Relaxed structures from a DFT study of these cases:
- an O vacancy with 2 Al in place of Hf and Zr beside it near the interface of orthorhombic Hf0.5Zr0.5O2(100) on amorphous SiO2
- an O vacancy near the interface of orthorhombic Hf0.5Zr0.5O2(100) on amorphous SiO2

They can include metastable forms and reference structures, such as a clean host or a free molecule. Learned potentials proposed many of the starting structures, and made any amorphous part.

A periodic cell (Al2Hf24O173Si37Zr24, charge -2), relaxed in r2SCAN:
260
Lattice="11.3069 0 0 0.0483 11.343 0 0 0 25.8547" pbc="T T T"
O 11.188 10.239 0.03
O 6.725 1.037 0.133
O 2.869 5.984 0.135
O 9.299 1.832 0.232
O 4.932 7.636 0.244
O 0.352 6.763 0.285
O 7.255 8.825 0.26
O 4.882 4.107 0.386
O 2.444 10.908 0.377
Zr 9.101 4.094 0.948
Zr 2.406 1.827 0.966
Hf 1.092 4.964 0.975
Hf 3.547 9.299 1.109
Zr 11.287 8.577 1.196
Zr 4.631 5.818 1.307
Zr 6.827 10.684 1.292
Hf 10.45 0.592 1.444
Hf 5.902 2.759 1.351
Hf 8.22 7.373 1.405
O 8.79 10.719 1.73
O 4.243 1.577 1.768
O 10.907 3.654 1.813
O 6.585 6.177 1.849
O 1.854 8.416 1.875
O 7.674 3.3 2.415
O 2.015 3.392 2.429
O 5.313 10.061 2.419
O 0.929 1.069 2.457
O 3.17 5.565 2.648
O 8.885 5.59 2.579
O 9.9 7.907 2.557
O 6.468 1.011 2.733
O 4.145 7.898 2.686
O 11.025 10.218 2.686
O 0.676 6.104 2.918
O 5.272 4.024 2.985
O 7.475 8.648 2.968
O 3.002 10.698 3.012
O 9.765 1.603 3.095
Zr 4.592 0.493 3.642
Zr 0.248 2.84 3.633
Zr 7.052 5.103 3.67
Zr 2.413 7.312 3.657
Zr 9.26 9.678 3.748
Hf 7.931 1.8 4.039
Hf 3.422 4.07 4.036
Hf 10.292 6.284 4.037
Hf 5.645 8.572 3.998
Hf 1.247 10.866 3.999
O 3.483 1.978 4.443
O 10.312 4.223 4.503
O 5.814 6.508 4.47
O 1.231 8.777 4.494
O 8.068 11.085 4.507
O 0.493 1.27 5.026
O 5.047 10.327 5.041
O 7.28 3.547 5.063
O 2.747 5.801 5.126
O 9.555 8.078 5.066
O 1.66 3.552 5.208
O 8.465 5.815 5.233
O 6.164 1.288 5.327
O 3.942 8.066 5.297
O 10.716 10.366 5.277
O 4.663 4.233 5.724
O 0.184 6.508 5.711
O 6.943 8.791 5.684
O 2.469 11.067 5.708
O 9.153 2.003 5.756
Zr 2.296 1.805 6.306
Zr 9.098 4.072 6.342
Zr 4.558 6.326 6.339
Zr 0.054 8.62 6.313
Zr 6.819 10.892 6.329
Hf 10.346 0.622 6.634
Hf 8.098 7.412 6.636
Hf 5.85 2.867 6.714
Hf 1.356 5.118 6.69
Hf 3.627 9.678 6.661
O 6.413 6.198 7.136
O 1.909 8.538 7.132
O 8.67 10.801 7.125
O 4.125 1.706 7.192
O 10.947 3.96 7.159
O 0.81 1.122 7.595
O 7.634 3.412 7.741
O 3.117 5.67 7.711
O 9.879 7.934 7.657
O 5.381 10.229 7.675
O 2.034 3.36 7.875
O 8.752 5.684 7.869
O 4.248 7.975 7.917
O 11.018 10.219 7.853
O 6.5 1.171 7.974
O 7.491 8.544 8.337
O 9.764 1.666 8.439
O 0.729 6.253 8.363
O 3.018 10.82 8.39
O 5.23 3.913 8.453
Zr 2.474 7.427 8.934
Zr 9.189 9.773 8.92
Zr 4.7 0.686 9.038
Zr 0.235 2.866 9.005
Zr 6.946 5.171 8.99
Hf 10.182 6.412 9.232
Hf 1.179 10.886 9.187
Hf 5.694 8.7 9.324
Hf 7.959 1.834 9.391
Hf 3.368 3.991 9.457
O 5.712 6.601 9.709
O 1.142 8.79 9.65
O 10.213 4.303 9.777
O 8.002 11.154 9.811
O 0.877 1.29 10.133
O 3.443 1.938 10.117
O 9.584 8.193 10.246
O 2.793 5.869 10.293
O 5.085 10.454 10.257
O 1.501 3.801 10.401
O 10.587 10.566 10.442
O 7.395 3.617 10.467
O 8.429 5.952 10.462
O 6.136 1.467 10.64
O 3.869 8.208 10.619
O 11.295 6.598 11.039
O 6.926 8.863 11.003
O 4.696 4.31 11.07
O 9.264 1.932 11.199
O 2.213 10.754 11.159
Zr 0.119 8.779 11.439
Al 2.224 1.221 11.465
Zr 9.16 4.157 11.546
Zr 4.492 6.416 11.501
Al 9.796 0.274 11.741
Zr 6.663 10.946 11.685
Hf 1.235 5.304 11.89
Hf 8.265 7.569 11.876
Hf 5.932 3.059 12.149
O 6.432 6.339 12.214
Hf 3.326 9.518 12.344
O 11.026 3.807 12.353
O 1.74 8.32 12.386
O 8.399 10.958 12.454
O 3.442 1.058 12.836
O 2.96 5.994 12.847
O 9.88 8.458 12.863
Si 0.703 2.564 12.968
O 8.89 5.8 13.009
O 10.868 10.773 13.008
O 5.109 10.413 13.117
O 6.055 1.284 13.156
O 2.027 3.593 13.224
O 7.545 3.786 13.252
O 4.678 7.735 13.272
O 4.658 3.572 13.645
Si 6.16 7.202 13.631
O 7.353 8.244 13.604
Si 4.693 0.563 13.724
O 0.733 5.94 13.8
Si 10.26 9.612 13.983
Si 7.907 5.139 14.15
O 2.699 9.97 14.225
Si 3.226 3.71 14.349
Si 2.204 6.252 14.341
O 11.269 2.325 14.4
O 6.58 5.985 14.668
O 0.224 9.013 14.788
O 9.12 9.787 15.133
O 2.964 5.08 15.182
O 2.384 7.573 15.233
Si 1.793 9.082 15.203
O 4.664 0.729 15.364
O 2.893 2.534 15.43
O 8.785 4.967 15.505
Si 11.124 1.833 15.902
O 0.303 0.304 15.991
O 9.549 1.836 16.317
Si 4.083 1.923 16.315
O 9.448 7.436 16.373
O 5.129 3.164 16.55
Si 9.14 9.025 16.569
Si 9.444 5.852 16.698
O 1.697 9.619 16.765
O 0.598 2.8 16.96
O 10.892 5.209 17.046
Si 0.441 10.556 17.18
O 7.551 3.064 17.413
O 7.702 9.181 17.367
O 10.35 9.726 17.417
Si 8.861 2.212 17.723
O 3.62 1.496 17.833
Si 6.082 3.567 17.785
Si 11.219 3.889 17.94
O 8.673 5.624 18.096
O 6.134 5.146 18.187
O 0.609 0.109 18.529
O 8.457 0.876 18.534
O 9.907 3.134 18.56
Si 7.042 8.945 18.847
Si 7.378 5.843 19.001
O 5.574 2.713 19.066
O 0.823 4.311 19.201
O 5.429 9.033 19.159
Si 4.22 1.863 19.309
O 7.336 7.423 19.278
O 1.313 6.886 19.642
O 7.715 10.046 19.825
Si 8.502 0.079 19.932
O 0.658 9.387 19.96
Si 0.29 10.942 20.016
O 4.606 0.499 20.068
Si 1.214 5.408 20.302
O 3.311 2.677 20.399
O 7.511 5.12 20.439
O 10.045 11.073 20.359
Si 1.559 8.214 20.539
O 3.106 8.683 20.472
Si 4.711 8.781 20.61
O 2.67 5.114 20.915
O 1.021 0.426 21.144
O 7.936 1.031 21.093
O 5.112 4.38 21.212
Si 3.599 3.919 21.437
O 5.246 7.447 21.358
O 0.21 5.481 21.588
Si 4.677 0.168 21.658
Si 6.614 4.657 21.701
O 5.11 9.952 21.663
O 0.98 7.933 22.032
O 7.255 3.303 22.277
O 3.279 0.391 22.381
O 5.738 1.109 22.434
Si 7.238 1.701 22.359
Si 1.71 0.642 22.576
Si 0.442 6.582 22.779
O 6.525 5.789 22.857
Si 5.478 7.03 22.911
O 3.389 3.673 23.03
O 1.416 2.129 23.145
O 4.095 6.675 23.645
O 8.054 1.369 23.726
O 10.396 6.7 23.652
O 1.233 10.912 23.678
O 1.629 6.221 23.796
O 6.162 8.236 23.766
Si 2.522 2.847 24.141
Si 2.82 6.941 24.657
O 3.317 1.723 24.963
Si 7.916 1.87 25.245
O 2.659 8.467 25.155
Si 10.193 6.413 25.262
Si 5.864 8.671 25.281
Si 1.136 11.079 25.272
O 1.869 3.576 25.485
O 10.687 4.774 25.527
O 7.437 3.375 25.611
O 5.192 10.095 25.656
O 0.586 1.207 25.78
O 8.637 5.871 25.809
O 9.682 7.957 25.845

A periodic cell (Al2Hf24O173Si37Zr24, charge -2), relaxed in r2SCAN:
260
Lattice="11.3069 0 0 0.0483 11.343 0 0 0 25.8547" pbc="T T T"
O 9.707 8.001 0.021
O 11.217 10.265 0.048
O 6.748 1.066 0.145
O 9.325 1.875 0.25
O 2.893 6.002 0.186
O 4.963 7.642 0.238
O 7.282 8.842 0.235
O 0.366 6.795 0.32
O 4.9 4.128 0.397
O 2.476 10.926 0.385
Zr 2.436 1.863 0.964
Zr 9.122 4.137 0.962
Hf 1.106 4.984 0.969
Hf 3.584 9.311 1.09
Zr 11.316 8.613 1.224
Zr 4.668 5.836 1.331
Zr 6.858 10.699 1.283
Hf 5.933 2.792 1.368
Hf 8.246 7.418 1.419
Hf 10.481 0.63 1.452
O 8.822 10.758 1.729
O 4.269 1.614 1.764
O 10.928 3.691 1.826
O 6.621 6.21 1.86
O 1.889 8.457 1.879
O 7.711 3.34 2.429
O 2.043 3.442 2.423
O 5.331 10.108 2.402
O 0.964 1.114 2.468
O 8.921 5.632 2.585
O 9.923 7.951 2.58
O 6.504 1.047 2.732
O 3.227 5.61 2.692
O 4.179 7.942 2.678
O 11.057 10.264 2.699
O 0.715 6.148 2.931
O 7.495 8.715 2.949
O 5.308 4.059 2.991
O 3.032 10.744 3.042
O 9.806 1.639 3.108
Zr 4.626 0.54 3.642
Zr 0.287 2.881 3.641
Zr 7.089 5.15 3.683
Zr 2.446 7.359 3.662
Zr 9.294 9.728 3.758
Hf 7.969 1.842 4.043
Hf 10.329 6.334 4.047
Hf 5.671 8.628 3.994
Hf 1.282 10.912 4.011
Hf 3.456 4.112 4.058
O 3.512 2.017 4.451
O 10.362 4.268 4.515
O 5.845 6.565 4.464
O 1.256 8.824 4.496
O 8.099 11.131 4.508
O 5.078 10.377 5.042
O 0.53 1.321 5.055
O 7.32 3.592 5.068
O 2.771 5.853 5.146
O 9.594 8.134 5.078
O 1.705 3.589 5.235
O 8.501 5.866 5.228
O 6.195 1.335 5.313
O 3.972 8.123 5.285
O 10.747 10.422 5.285
O 4.71 4.292 5.714
O 0.203 6.554 5.727
O 6.987 8.847 5.67
O 2.485 11.119 5.742
O 9.187 2.042 5.766
Zr 2.328 1.843 6.333
Zr 9.148 4.122 6.344
Zr 4.594 6.391 6.327
Zr 0.09 8.69 6.327
Zr 6.873 10.939 6.327
Hf 8.147 7.48 6.641
Hf 10.405 0.677 6.656
Hf 5.902 2.913 6.69
Hf 1.373 5.166 6.694
Hf 3.661 9.727 6.669
O 6.461 6.265 7.109
O 1.955 8.573 7.109
O 8.72 10.868 7.133
O 4.149 1.781 7.196
O 10.988 3.967 7.18
O 0.864 1.196 7.673
O 7.682 3.459 7.727
O 3.167 5.707 7.708
O 9.922 8.015 7.668
O 5.418 10.279 7.667
O 6.526 1.221 7.928
O 8.824 5.737 7.857
O 4.287 8.028 7.895
O 11.076 10.298 7.862
O 2.037 3.437 7.954
O 0.766 6.275 8.344
O 7.526 8.581 8.336
O 5.286 4.009 8.404
O 3.048 10.851 8.443
O 9.845 1.732 8.455
Zr 6.976 5.266 8.947
Zr 2.485 7.498 8.92
Zr 4.779 0.699 9.017
Zr 0.273 2.875 9.038
Zr 9.253 9.859 8.967
Hf 10.242 6.535 9.227
Hf 5.731 8.745 9.325
Hf 1.207 10.908 9.296
Hf 7.992 1.884 9.373
Hf 3.467 4.14 9.361
O 1.032 8.739 9.557
O 5.704 6.647 9.691
O 10.409 4.406 9.838
O 7.979 11.193 9.76
O 3.663 2.089 10.083
O 2.743 5.907 10.249
O 1.064 1.348 10.302
O 9.621 8.285 10.274
O 5.136 10.501 10.253
O 7.354 3.705 10.392
O 8.468 6.012 10.403
O 10.603 10.728 10.451
O 6.218 1.507 10.602
O 1.739 3.646 10.611
O 3.878 8.253 10.582
O 4.725 4.401 11.038
O 11.3 6.646 11.022
O 6.994 8.919 10.995
O 9.234 2.087 11.069
O 1.902 10.402 11.186
Al 2.417 1.916 11.393
Zr 9.096 4.212 11.46
Zr 4.435 6.457 11.496
Zr 0.235 8.877 11.482
Zr 6.798 10.968 11.677
Hf 1.123 5.275 11.813
Al 10.067 0.486 11.908
Hf 8.29 7.586 11.861
Hf 5.885 3.043 12.045
O 6.41 6.399 12.153
Hf 3.27 9.541 12.335
O 10.883 3.837 12.428
O 1.81 8.135 12.385
O 8.53 11.21 12.429
O 3.375 0.783 12.605
O 2.931 5.731 12.806
O 9.921 8.33 12.869
O 1.797 2.842 13.026
O 8.82 5.78 12.971
O 10.977 10.531 13.029
O 6.008 1.261 13.06
Si 0.062 2.398 13.112
O 5.151 10.342 13.056
O 7.425 3.783 13.208
O 4.616 7.666 13.277
O 4.34 3.232 13.433
Si 4.671 0.489 13.592
Si 6.137 7.218 13.587
O 7.333 8.26 13.587
O 0.677 5.801 13.721
Si 10.331 9.418 14.019
Si 7.835 5.121 14.102
Si 2.94 3.297 14.212
Si 2.159 6.016 14.274
O 2.709 9.79 14.262
O 6.521 5.979 14.616
O 11.16 2.512 14.72
O 0.259 8.767 14.837
O 2.661 4.667 15.033
O 9.187 9.68 15.147
O 4.649 0.647 15.239
O 2.412 7.301 15.211
Si 1.84 8.835 15.203
O 2.724 2.215 15.41
O 8.723 4.929 15.446
O 0.372 0.213 16.016
Si 11.09 1.713 16.101
Si 4.021 1.765 16.25
O 4.98 3.091 16.44
O 9.473 7.35 16.393
O 9.517 1.557 16.499
Si 9.191 8.944 16.597
Si 9.399 5.759 16.665
O 1.755 9.418 16.75
O 10.804 5.032 17.032
O 0.514 2.616 17.244
O 7.446 2.999 17.21
Si 0.545 10.41 17.166
O 7.756 9.135 17.396
O 10.423 9.635 17.425
Si 5.986 3.519 17.633
Si 8.678 2.126 17.747
O 3.652 1.328 17.79
O 6.059 5.097 18.045
O 8.596 5.554 18.044
Si 11.052 3.786 18.053
O 0.878 11.244 18.528
O 8.077 0.898 18.607
O 9.683 3.076 18.608
Si 7.282 5.768 18.914
Si 7.041 8.892 18.854
O 5.523 2.708 18.956
O 7.23 7.34 19.224
O 5.43 9.057 19.165
Si 4.219 1.803 19.252
O 0.59 4.291 19.32
O 1.227 6.867 19.682
Si 8.419 0.041 19.929
O 7.767 9.928 19.87
Si 0.285 10.904 19.988
O 4.689 0.511 20.085
O 0.488 9.324 20.134
O 10.04 11.23 20.075
O 3.265 2.623 20.304
O 7.416 5.031 20.342
Si 1.117 5.391 20.349
O 3.05 8.707 20.371
Si 1.523 8.195 20.57
Si 4.656 8.787 20.587
O 2.602 5.05 20.855
O 0.939 0.402 21.159
O 7.939 0.869 21.212
O 5.047 4.32 21.152
O 5.159 7.443 21.344
Si 3.536 3.855 21.365
Si 6.549 4.597 21.631
Si 4.66 0.167 21.673
O 0.186 5.48 21.68
O 5.021 9.934 21.678
O 1.115 7.884 22.108
O 7.206 3.247 22.206
O 3.237 0.446 22.321
Si 7.219 1.653 22.395
O 5.723 1.054 22.507
Si 1.667 0.643 22.567
O 6.484 5.752 22.768
Si 0.479 6.579 22.85
Si 5.454 7.005 22.884
O 3.339 3.627 22.964
O 1.355 2.121 23.15
O 4.096 6.641 23.659
O 10.425 6.771 23.692
O 6.169 8.194 23.744
O 1.254 10.908 23.692
O 8.07 1.41 23.755
O 1.637 6.168 23.88
Si 2.486 2.844 24.117
Si 2.842 6.929 24.688
O 3.298 1.73 24.94
O 2.687 8.466 25.155
Si 7.939 1.907 25.271
Si 10.211 6.458 25.29
Si 5.891 8.668 25.256
Si 1.166 11.099 25.284
O 1.875 3.598 25.469
O 10.701 4.812 25.533
O 7.456 3.412 25.633
O 5.221 10.097 25.625
O 0.613 1.227 25.79
O 8.655 5.915 25.82

A periodic cell (Al2Hf24O173Si37Zr24, charge +2), relaxed in HSE06:
260
Lattice="11.3069 0 0 0.0483 11.343 0 0 0 25.8547" pbc="T T T"
O 9.697 7.94 0.027
O 2.886 5.974 0.131
O 11.214 10.226 0.07
O 6.758 1.023 0.184
O 4.97 7.624 0.226
O 9.318 1.828 0.273
O 0.355 6.738 0.32
O 7.279 8.811 0.274
O 4.901 4.08 0.445
O 2.465 10.893 0.391
Zr 2.442 1.796 0.947
Zr 9.131 4.073 0.949
Hf 1.108 4.932 0.939
Hf 3.567 9.249 1.037
Zr 11.305 8.551 1.197
Zr 4.654 5.817 1.262
Zr 6.845 10.655 1.288
Hf 10.472 0.56 1.447
Hf 5.94 2.731 1.381
Hf 8.237 7.352 1.405
O 4.26 1.565 1.814
O 8.804 10.703 1.779
O 10.925 3.671 1.866
O 6.593 6.154 1.887
O 1.872 8.414 1.897
O 5.34 10.06 2.433
O 0.939 1.053 2.505
O 7.715 3.279 2.455
O 2.041 3.362 2.455
O 8.9 5.564 2.602
O 9.921 7.885 2.567
O 3.241 5.544 2.651
O 4.178 7.88 2.654
O 11.046 10.186 2.707
O 6.504 0.982 2.767
O 0.728 6.106 2.953
O 7.505 8.638 2.984
O 9.813 1.582 3.136
O 5.325 3.962 3.052
O 3.025 10.707 3.079
Zr 4.609 0.466 3.62
Zr 0.281 2.804 3.612
Zr 7.069 5.064 3.646
Zr 2.443 7.281 3.594
Zr 9.28 9.65 3.72
Hf 7.975 1.76 4.034
Hf 3.45 4.028 4.005
Hf 10.318 6.255 4.009
Hf 5.66 8.553 3.959
Hf 1.264 10.846 4
O 3.515 1.938 4.512
O 5.859 6.491 4.501
O 1.276 8.751 4.513
O 10.366 4.193 4.558
O 8.125 11.054 4.567
O 0.529 1.251 5.119
O 7.339 3.509 5.095
O 2.782 5.765 5.116
O 9.597 8.044 5.06
O 5.085 10.302 5.05
O 1.689 3.512 5.218
O 8.489 5.776 5.229
O 3.971 8.033 5.264
O 10.727 10.338 5.295
O 6.213 1.246 5.358
O 4.714 4.21 5.734
O 0.192 6.473 5.735
O 6.987 8.781 5.687
O 9.198 1.964 5.811
O 2.466 11.043 5.762
Zr 0.117 8.576 6.239
Zr 2.322 1.766 6.279
Zr 9.149 4.032 6.283
Zr 4.594 6.29 6.258
Zr 6.877 10.841 6.289
Hf 1.389 5.081 6.641
Hf 8.128 7.373 6.566
Hf 3.659 9.629 6.604
Hf 10.409 0.581 6.652
Hf 5.909 2.837 6.653
O 6.438 6.189 7.148
O 1.955 8.454 7.117
O 4.164 1.714 7.208
O 10.963 3.915 7.245
O 8.707 10.797 7.239
O 9.912 7.92 7.636
O 3.164 5.603 7.683
O 5.415 10.196 7.658
O 0.859 1.095 7.784
O 7.686 3.385 7.767
O 8.79 5.646 7.841
O 11.126 10.157 7.831
O 2.031 3.324 7.851
O 4.289 7.929 7.878
O 6.569 1.11 7.99
O 7.542 8.516 8.337
O 5.312 3.885 8.442
O 0.778 6.218 8.371
O 3.065 10.741 8.378
O 9.812 1.642 8.511
Zr 2.512 7.402 8.847
Zr 9.341 9.633 8.811
Zr 4.728 0.612 8.9
Zr 6.964 5.189 8.918
Zr 0.226 2.827 8.971
Hf 10.205 6.352 9.156
Hf 7.952 1.938 9.34
Hf 3.455 3.954 9.272
Hf 5.728 8.633 9.256
Hf 1.252 10.833 9.251
O 5.7 6.558 9.721
O 1.221 8.768 9.651
O 10.378 4.346 9.865
O 3.446 1.83 9.982
O 8.138 11.133 9.953
O 2.809 5.769 10.196
O 9.586 8.098 10.2
O 5.131 10.418 10.22
O 1.624 3.584 10.362
O 7.368 3.637 10.443
O 8.432 5.922 10.422
O 10.706 10.457 10.376
O 0.691 1.217 10.636
O 6.165 1.42 10.595
O 3.85 8.112 10.601
O 4.656 4.252 11.043
O 0.035 6.564 11.017
O 6.916 8.901 10.969
O 9.343 2.131 11.101
O 2.407 10.744 11.115
Al 2.439 1.178 11.341
Al 10.258 0.586 11.447
Zr 0.063 8.622 11.355
O 8.506 11.12 11.354
Zr 9.102 4.228 11.517
Hf 1.282 5.122 11.523
Zr 4.46 6.334 11.458
Zr 6.462 10.906 11.623
Hf 8.216 7.593 11.844
Hf 5.953 3.039 12.098
O 6.384 6.364 12.175
O 1.608 8.361 12.421
Hf 3.289 9.359 12.36
O 10.963 4.1 12.491
O 9.759 8.75 12.719
O 3.375 1.219 12.834
O 2.615 6.035 12.763
O 8.85 5.897 12.985
O 4.977 10.461 13.042
O 6.025 1.225 13.089
O 10.426 11.227 13.071
O 7.554 3.848 13.192
O 4.571 7.636 13.244
O 1.948 3.571 13.286
O 7.228 8.323 13.516
O 4.665 3.525 13.562
Si 6.101 7.21 13.597
Si 4.606 0.613 13.706
Si 0.436 3.902 13.899
Si 10.127 9.874 13.907
Si 7.896 5.194 14.137
O 2.724 9.927 14.202
Si 3.286 3.681 14.332
O 0.672 5.429 14.418
Si 2.163 6.163 14.38
O 6.562 6.024 14.63
O 0.161 9.277 14.559
O 11.108 2.706 14.683
O 3.199 5.137 15.057
O 2.092 7.555 15.117
Si 1.675 9.133 15.117
O 8.998 9.845 15.072
O 4.588 0.775 15.32
O 2.859 2.593 15.447
O 8.818 5.034 15.444
O 0.301 0.433 15.979
Si 11.043 1.925 16.104
Si 4.039 1.942 16.347
O 9.436 7.499 16.313
O 9.483 1.821 16.477
O 5.08 3.182 16.518
Si 9.064 9.081 16.528
Si 9.396 5.925 16.703
O 1.583 9.633 16.663
O 10.805 5.239 17.117
Si 0.39 10.623 17.14
O 0.533 2.845 17.163
O 7.647 9.195 17.344
O 10.283 9.824 17.309
O 7.479 3.151 17.387
O 3.587 1.492 17.837
Si 8.737 2.282 17.833
Si 6.004 3.625 17.774
O 8.535 5.705 18.021
Si 11.103 3.959 18.086
O 6.022 5.202 18.156
O 0.615 0.1 18.508
O 8.268 0.975 18.628
O 9.771 3.221 18.66
Si 6.986 8.977 18.841
O 5.502 2.763 19.038
Si 7.27 5.886 18.978
O 5.38 9.098 19.156
Si 4.179 1.887 19.324
O 0.735 4.37 19.302
O 7.245 7.454 19.275
O 1.322 6.92 19.686
O 7.705 10.044 19.81
Si 8.441 0.094 19.965
O 0.588 9.388 19.957
Si 0.26 10.949 20
O 4.605 0.551 20.095
O 10.018 11.142 20.273
O 3.254 2.7 20.39
O 7.441 5.114 20.381
Si 1.196 5.461 20.37
O 3.064 8.772 20.487
Si 1.534 8.263 20.563
Si 4.671 8.84 20.613
O 2.646 5.13 20.963
O 0.986 0.404 21.152
O 7.913 0.961 21.194
O 5.084 4.351 21.238
O 5.19 7.491 21.349
Si 3.566 3.918 21.445
O 0.185 5.541 21.637
Si 4.665 0.205 21.682
Si 6.594 4.652 21.676
O 5.097 9.992 21.675
O 0.972 7.99 22.066
O 7.262 3.312 22.259
O 3.254 0.415 22.387
Si 7.212 1.715 22.396
O 5.704 1.149 22.483
Si 1.682 0.621 22.574
O 6.519 5.809 22.808
Si 0.429 6.643 22.804
Si 5.478 7.048 22.876
O 3.35 3.651 23.037
O 1.378 2.09 23.187
O 4.114 6.685 23.654
O 10.393 6.728 23.695
O 6.185 8.236 23.748
O 1.236 10.888 23.697
O 8.039 1.398 23.763
O 1.617 6.258 23.819
Si 2.504 2.816 24.133
Si 2.839 6.929 24.643
O 3.316 1.715 24.984
O 2.682 8.449 25.18
Si 7.934 1.864 25.277
Si 10.202 6.401 25.279
Si 5.906 8.659 25.256
Si 1.154 11.063 25.279
O 1.874 3.541 25.504
O 10.695 4.754 25.546
O 7.454 3.361 25.679
O 5.233 10.075 25.67
O 0.609 1.18 25.828
O 8.66 5.851 25.845
